Relaxed structures from a DFT study of SiH2OC(CH3)(CHC(CH3)(O)) adsorbed on Ni/Si-terminated NiSi(010) (axes b < a < c)

They can include metastable forms and reference structures, such as a clean host or a free molecule. Learned potentials proposed many of the starting structures, and made any amorphous part.

A slab (C5H9Ni40O2Si41), relaxed in rev-vdW-DF2 with the first 32 atoms held:
97
Lattice="11.2008 0 0 -5.6004 10.3126 0 0 0 25" pbc="T T F"
Ni 1.742 0.04 6
Ni 7.342 0.04 6
Si -0.473 0.931 6
Si 5.128 0.931 6
Ni 1.058 2.618 6
Ni 6.659 2.618 6
Si 3.273 3.509 6
Si 8.873 3.509 6
Ni 1.742 5.196 6
Ni 7.343 5.196 6
Si -0.473 6.087 6
Si 5.128 6.087 6
Ni 1.058 7.774 6
Ni 6.659 7.774 6
Si -2.328 8.666 6
Si 3.273 8.666 6
Si 2.328 1.647 7.682
Si 7.928 1.647 7.682
Ni -1.058 2.538 7.682
Ni 4.542 2.538 7.682
Si 0.473 4.225 7.682
Si 6.073 4.225 7.682
Ni -1.742 5.117 7.682
Ni 3.858 5.117 7.682
Si -3.273 6.803 7.682
Si 2.328 6.803 7.682
Ni -1.058 7.695 7.682
Ni 4.542 7.695 7.682
Si 0.473 9.382 7.682
Si 6.073 9.382 7.682
Ni -1.742 10.273 7.682
Ni 3.858 10.273 7.682
Ni 1.729 0.061 9.341
Si 5.16 0.974 9.314
Si -0.426 6.056 9.324
Ni 6.625 7.776 9.326
Si -2.396 8.669 9.287
Ni 7.379 0.053 9.354
Si -0.481 0.949 9.364
Ni 1.05 2.647 9.418
Ni 6.669 2.644 9.368
Si 3.272 3.514 9.352
Si 8.876 3.502 9.369
Ni 1.756 5.196 9.351
Ni 7.325 5.203 9.406
Si 5.12 6.076 9.355
Ni 1.09 7.779 9.376
Si 3.281 8.662 9.354
Ni -1.059 7.702 10.846
Ni -1.727 10.28 10.901
Si 2.349 1.619 11.028
Si 7.958 1.626 11.038
Ni -1.75 5.133 10.995
Si -3.246 6.873 11.019
Ni 4.528 7.676 11.04
Si 6.086 9.345 11.016
Si 0.421 9.421 10.954
Ni -1.093 2.53 11.096
Ni 4.505 2.545 11.059
Si 6.026 4.225 11.074
Si 0.451 4.271 11.1
Ni 3.87 5.109 11.066
Si 2.319 6.734 11.08
Ni 3.897 10.248 11.068
Ni 1.833 0.016 12.542
Ni 7.271 0.061 12.53
Ni 1.043 2.598 12.5
Ni 6.639 2.616 12.537
Ni 7.325 5.294 12.518
Ni 0.957 7.843 12.468
Si 5.15 0.876 12.644
Si 3.149 3.518 12.65
Si 8.721 3.527 12.643
Si -0.522 6.145 12.64
Si 3.096 8.647 12.619
Si -2.191 8.652 12.625
Si 5.2 6.169 12.724
Ni 6.789 7.86 12.725
Si -0.357 0.82 12.754
Ni 1.655 5.292 12.796
Si 5.56 9.2 14.133
O 3.979 8.178 14.17
O 3.625 3.808 14.27
C 4.139 6.643 14.345
H 6.569 7.809 14.255
C 2.752 6.063 14.469
C 2.559 4.678 14.61
H 2.051 6.699 15.021
H 1.175 3.119 15.161
C 1.559 4.075 15.552
H 5.73 9.482 15.593
H 0.714 4.753 15.731
C 4.838 6.405 15.681
H 5.848 6.83 15.725
H 4.93 5.317 15.819
H 2.063 3.866 16.514
H 4.239 6.818 16.509

A slab (C5H9Ni40O2Si41), relaxed in rev-vdW-DF2 with the first 32 atoms held:
97
Lattice="11.2008 0 0 -5.6004 10.3126 0 0 0 25" pbc="T T F"
Ni 1.742 0.04 6
Ni 7.342 0.04 6
Si -0.473 0.931 6
Si 5.128 0.931 6
Ni 1.058 2.618 6
Ni 6.659 2.618 6
Si 3.273 3.509 6
Si 8.873 3.509 6
Ni 1.742 5.196 6
Ni 7.343 5.196 6
Si -0.473 6.087 6
Si 5.128 6.087 6
Ni 1.058 7.774 6
Ni 6.659 7.774 6
Si -2.328 8.666 6
Si 3.273 8.666 6
Si 2.328 1.647 7.682
Si 7.928 1.647 7.682
Ni -1.058 2.538 7.682
Ni 4.542 2.538 7.682
Si 0.473 4.225 7.682
Si 6.073 4.225 7.682
Ni -1.742 5.117 7.682
Ni 3.858 5.117 7.682
Si -3.273 6.803 7.682
Si 2.328 6.803 7.682
Ni -1.058 7.695 7.682
Ni 4.542 7.695 7.682
Si 0.473 9.382 7.682
Si 6.073 9.382 7.682
Ni -1.742 10.273 7.682
Ni 3.858 10.273 7.682
Ni 7.378 0.039 9.337
Si -0.471 0.93 9.347
Si 5.202 0.938 9.283
Ni 1.016 2.634 9.347
Si 3.217 3.544 9.294
Si 5.121 6.113 9.342
Ni 6.649 7.788 9.341
Si -2.365 8.645 9.329
Si 3.276 8.651 9.347
Ni 1.722 0.039 9.379
Ni 6.693 2.635 9.373
Si 8.906 3.512 9.385
Ni 1.722 5.218 9.371
Ni 7.367 5.213 9.387
Si -0.477 6.068 9.381
Ni 1.079 7.79 9.411
Ni 4.489 2.55 10.871
Si 5.987 4.261 10.935
Ni -1.721 10.3 10.859
Si 2.352 1.675 10.962
Ni 3.853 5.125 11.032
Si -3.218 6.841 11.046
Ni -1.029 7.714 10.967
Ni 3.894 10.251 11.017
Si 7.925 1.564 11.058
Ni -1.107 2.477 11.123
Si 0.447 4.161 11.07
Ni -1.718 5.087 11.145
Si 2.329 6.781 11.087
Ni 4.522 7.693 11.054
Si 6.085 9.321 11.098
Si 0.471 9.485 11.067
Ni 6.503 2.664 12.37
Ni 1.849 0.087 12.484
Ni 7.276 5.229 12.467
Ni 1.006 7.857 12.536
Si 4.998 0.962 12.643
Ni 1.109 2.58 12.563
Ni 1.76 5.165 12.568
Si -2.225 8.729 12.625
Si 3.072 8.762 12.575
Si -0.358 0.831 12.733
Si 3.241 3.412 12.662
Si 8.651 3.452 12.655
Si -0.337 6.071 12.667
Si 5.175 6.057 12.676
Ni 6.822 7.81 12.727
Ni 7.229 0.203 12.8
O 4.083 8.886 14.117
O 9.05 2.821 14.225
H 6.604 8.237 14.303
C 9.92 0.084 14.364
Si 5.173 7.537 14.413
C 8.504 0.545 14.614
C 8.18 1.888 14.699
H 6.505 3.216 14.957
H 2.326 10.19 15.267
C 7.035 2.416 15.502
H -5.01 10.14 15.465
C 10.778 0.233 15.609
H -0.316 1.311 15.805
H 6.323 1.625 15.767
H 5.083 7.305 15.884
H 7.445 2.868 16.423
H 4.707 10.075 16.487

A slab (C5H9Ni40O2Si41), relaxed in rev-vdW-DF2 with the first 32 atoms held:
97
Lattice="11.2008 0 0 -5.6004 10.3126 0 0 0 25" pbc="T T F"
Ni 1.742 0.04 6
Ni 7.342 0.04 6
Si -0.473 0.931 6
Si 5.128 0.931 6
Ni 1.058 2.618 6
Ni 6.659 2.618 6
Si 3.273 3.509 6
Si 8.873 3.509 6
Ni 1.742 5.196 6
Ni 7.343 5.196 6
Si -0.473 6.087 6
Si 5.128 6.087 6
Ni 1.058 7.774 6
Ni 6.659 7.774 6
Si -2.328 8.666 6
Si 3.273 8.666 6
Si 2.328 1.647 7.682
Si 7.928 1.647 7.682
Ni -1.058 2.538 7.682
Ni 4.542 2.538 7.682
Si 0.473 4.225 7.682
Si 6.073 4.225 7.682
Ni -1.742 5.117 7.682
Ni 3.858 5.117 7.682
Si -3.273 6.803 7.682
Si 2.328 6.803 7.682
Ni -1.058 7.695 7.682
Ni 4.542 7.695 7.682
Si 0.473 9.382 7.682
Si 6.073 9.382 7.682
Ni -1.742 10.273 7.682
Ni 3.858 10.273 7.682
Si 5.163 0.903 9.316
Si 3.206 3.496 9.286
Si 5.206 6.108 9.274
Si 3.248 8.703 9.316
Ni 1.738 0.065 9.403
Ni 7.344 0.062 9.369
Si -0.482 0.956 9.357
Ni 1.026 2.631 9.357
Ni 6.693 2.623 9.368
Si 8.903 3.507 9.381
Ni 1.697 5.197 9.393
Ni 7.392 5.201 9.351
Si -0.524 6.088 9.393
Ni 1.019 7.777 9.36
Ni 6.686 7.809 9.354
Si -2.315 8.657 9.379
Ni 4.549 2.518 10.849
Ni 3.882 5.124 10.82
Si 6.017 4.248 10.948
Si 2.401 6.844 10.938
Ni 4.55 7.715 10.899
Ni 9.49 -0.001 11.033
Si 0.42 9.355 11.024
Si 6.046 9.401 11.046
Ni -1.74 10.275 11.009
Si 2.38 1.739 11.059
Si 7.904 1.661 11.116
Si 0.475 4.155 11.079
Si -3.277 6.773 11.062
Ni -1.117 2.549 11.158
Ni -1.718 5.089 11.16
Ni -1.105 7.659 11.16
Ni 7.322 0.01 12.533
Ni 1.764 0.136 12.509
Ni 1.973 5.187 12.454
Ni 7.158 5.254 12.534
Ni 1.136 7.777 12.502
Ni 6.567 7.782 12.538
Ni 6.455 2.694 12.557
Si 3.251 8.609 12.609
Si 5.178 0.84 12.661
Si -0.314 1.025 12.659
Si 3.572 3.52 12.677
Si -0.287 6.06 12.701
Si 4.993 6.072 12.651
Si -2.506 8.664 12.689
Ni 1.266 2.733 12.807
Si 8.632 3.501 12.768
O 9.955 0.806 14.079
H 0.631 2.915 14.336
Si 0.987 4.506 14.334
O -0.454 5.383 14.259
C 8.71 3.412 14.641
H 7.774 5.408 14.564
C 9.94 1.321 15.299
C 8.045 4.61 15.287
C 9.277 2.513 15.554
H 1.6 4.68 15.682
H 7.114 4.311 15.798
H -2.482 5.075 16.024
H 0.45 0.321 16.073
C 10.592 0.484 16.343
H 4.521 9.8 16.367
H 9.216 2.783 16.616
H 10.533 0.942 17.337

A slab (C5H9Ni40O2Si41), relaxed in rev-vdW-DF2 with the first 32 atoms held:
97
Lattice="11.2008 0 0 -5.6004 10.3126 0 0 0 25" pbc="T T F"
Ni 1.742 0.04 6
Ni 7.342 0.04 6
Si -0.473 0.931 6
Si 5.128 0.931 6
Ni 1.058 2.618 6
Ni 6.659 2.618 6
Si 3.273 3.509 6
Si 8.873 3.509 6
Ni 1.742 5.196 6
Ni 7.343 5.196 6
Si -0.473 6.087 6
Si 5.128 6.087 6
Ni 1.058 7.774 6
Ni 6.659 7.774 6
Si -2.328 8.666 6
Si 3.273 8.666 6
Si 2.328 1.647 7.682
Si 7.928 1.647 7.682
Ni -1.058 2.538 7.682
Ni 4.542 2.538 7.682
Si 0.473 4.225 7.682
Si 6.073 4.225 7.682
Ni -1.742 5.117 7.682
Ni 3.858 5.117 7.682
Si -3.273 6.803 7.682
Si 2.328 6.803 7.682
Ni -1.058 7.695 7.682
Ni 4.542 7.695 7.682
Si 0.473 9.382 7.682
Si 6.073 9.382 7.682
Ni -1.742 10.273 7.682
Ni 3.858 10.273 7.682
Ni 1.772 0.043 9.328
Ni 7.309 0.053 9.349
Si -0.406 0.941 9.282
Si 8.857 3.56 9.328
Si 5.139 6.09 9.349
Si 3.216 8.64 9.296
Si -2.327 8.668 9.344
Si 5.114 0.938 9.363
Ni 1.084 2.633 9.358
Ni 6.627 2.636 9.353
Si 3.288 3.5 9.385
Ni 1.742 5.205 9.397
Ni 7.338 5.221 9.386
Si -0.463 6.079 9.358
Ni 1.037 7.784 9.35
Ni 6.685 7.788 9.409
Ni 3.847 10.274 10.817
Si 7.979 1.684 10.947
Ni -1.039 2.555 10.915
Si 6.004 4.19 11.027
Ni 3.846 5.133 11.029
Ni -1.055 7.716 11.007
Ni 4.525 7.705 10.961
Si 5.999 9.451 10.993
Si 2.295 1.541 11.071
Si 0.483 4.197 11.064
Ni -1.678 5.134 11.087
Si -3.191 6.823 11.094
Si 2.32 6.854 11.068
Si 0.505 9.365 11.083
Ni -1.718 10.243 11.055
Ni 4.479 2.485 11.15
Ni 7.517 0.126 12.491
Ni 6.715 2.636 12.513
Ni 1.72 5.25 12.547
Ni 7.338 5.18 12.499
Ni 6.637 7.858 12.476
Si 10.453 0.95 12.649
Ni 1.042 2.543 12.639
Si 8.841 3.443 12.648
Si 5.245 6.093 12.593
Si 3.252 8.643 12.628
Si 5.312 0.847 12.69
Si 3.148 3.532 12.682
Si -0.398 6.168 12.721
Ni 1.071 7.879 12.724
Si -2.437 8.783 12.747
Ni 1.444 0.042 12.775
O -1.111 6.604 14.169
C -0.281 7.845 14.31
C -1.32 8.981 14.335
H -4.101 10.103 14.341
C 4.743 0.162 14.436
Si 2.151 1.36 14.415
O 3.677 1.004 14.941
H 1.225 10.282 15.085
H -1.972 8.788 15.216
C 5.884 0.424 15.423
H 6.043 1.51 15.498
H 1.065 6.644 15.482
H 1.505 1.921 15.636
C 0.551 7.612 15.562
H 1.307 8.383 15.737
H 5.624 0.039 16.422
H -0.121 7.566 16.442

A slab (C5H9Ni40O2Si41), relaxed in rev-vdW-DF2 with the first 32 atoms held:
97
Lattice="11.2008 0 0 -5.6004 10.3126 0 0 0 25" pbc="T T F"
Ni 1.742 0.04 6
Ni 7.342 0.04 6
Si -0.473 0.931 6
Si 5.128 0.931 6
Ni 1.058 2.618 6
Ni 6.659 2.618 6
Si 3.273 3.509 6
Si 8.873 3.509 6
Ni 1.742 5.196 6
Ni 7.343 5.196 6
Si -0.473 6.087 6
Si 5.128 6.087 6
Ni 1.058 7.774 6
Ni 6.659 7.774 6
Si -2.328 8.666 6
Si 3.273 8.666 6
Si 2.328 1.647 7.682
Si 7.928 1.647 7.682
Ni -1.058 2.538 7.682
Ni 4.542 2.538 7.682
Si 0.473 4.225 7.682
Si 6.073 4.225 7.682
Ni -1.742 5.117 7.682
Ni 3.858 5.117 7.682
Si -3.273 6.803 7.682
Si 2.328 6.803 7.682
Ni -1.058 7.695 7.682
Ni 4.542 7.695 7.682
Si 0.473 9.382 7.682
Si 6.073 9.382 7.682
Ni -1.742 10.273 7.682
Ni 3.858 10.273 7.682
Ni 7.371 0.05 9.348
Si 5.185 0.915 9.303
Si 3.23 3.515 9.299
Ni 1.743 5.212 9.326
Si -0.434 6.11 9.341
Si 5.141 6.089 9.327
Ni 6.653 7.79 9.347
Si -2.345 8.677 9.331
Ni 1.723 0.049 9.375
Si -0.502 0.94 9.376
Ni 1.029 2.632 9.37
Ni 6.683 2.626 9.374
Si 8.874 3.497 9.368
Ni 7.343 5.204 9.389
Ni 1.082 7.806 9.407
Si 3.278 8.673 9.357
Ni 4.543 2.508 10.891
Si 2.368 1.644 10.968
Si 5.989 4.244 11.015
Ni 3.844 5.069 10.966
Ni -1.721 5.154 10.991
Si -3.229 6.847 11.012
Ni -1.056 7.748 11.002
Ni 4.539 7.663 11.003
Si 6.025 9.37 11.04
Ni -1.709 10.29 10.97
Si 7.893 1.556 11.115
Ni -1.091 2.549 11.095
Si 0.491 4.24 11.066
Si 2.365 6.746 11.056
Si 0.5 9.464 11.079
Ni 3.876 10.273 11.107
Ni 1.7 0.117 12.512
Ni 1.117 2.626 12.505
Ni 6.577 2.675 12.528
Si 8.686 3.583 12.523
Ni 7.27 5.289 12.492
Ni 1.078 7.828 12.473
Ni 6.684 7.815 12.54
Si 3.274 3.346 12.634
Si -0.351 6.106 12.573
Si -2.413 8.716 12.637
Si 3.249 8.659 12.643
Si 5.126 0.932 12.691
Si 5.114 6.11 12.705
Ni 7.286 0.07 12.832
Si -0.474 1.01 12.757
Ni 1.812 5.173 12.751
O 9.925 1.152 14.265
H 1.874 5.243 14.329
Si 3.405 5.904 14.395
C 3.637 8.598 14.544
C 8.714 0.783 14.761
C 2.714 9.771 14.822
H 5.651 7.859 14.861
H 5.552 9.634 14.915
H 8.031 2.816 15.083
O 3.024 7.402 15.068
C 5.019 8.713 15.171
H 1.813 9.541 15.396
H 3.871 5.023 15.513
C 8.055 1.843 15.594
H 7.03 1.556 15.864
H 4.911 8.662 16.268
H 8.645 1.966 16.519
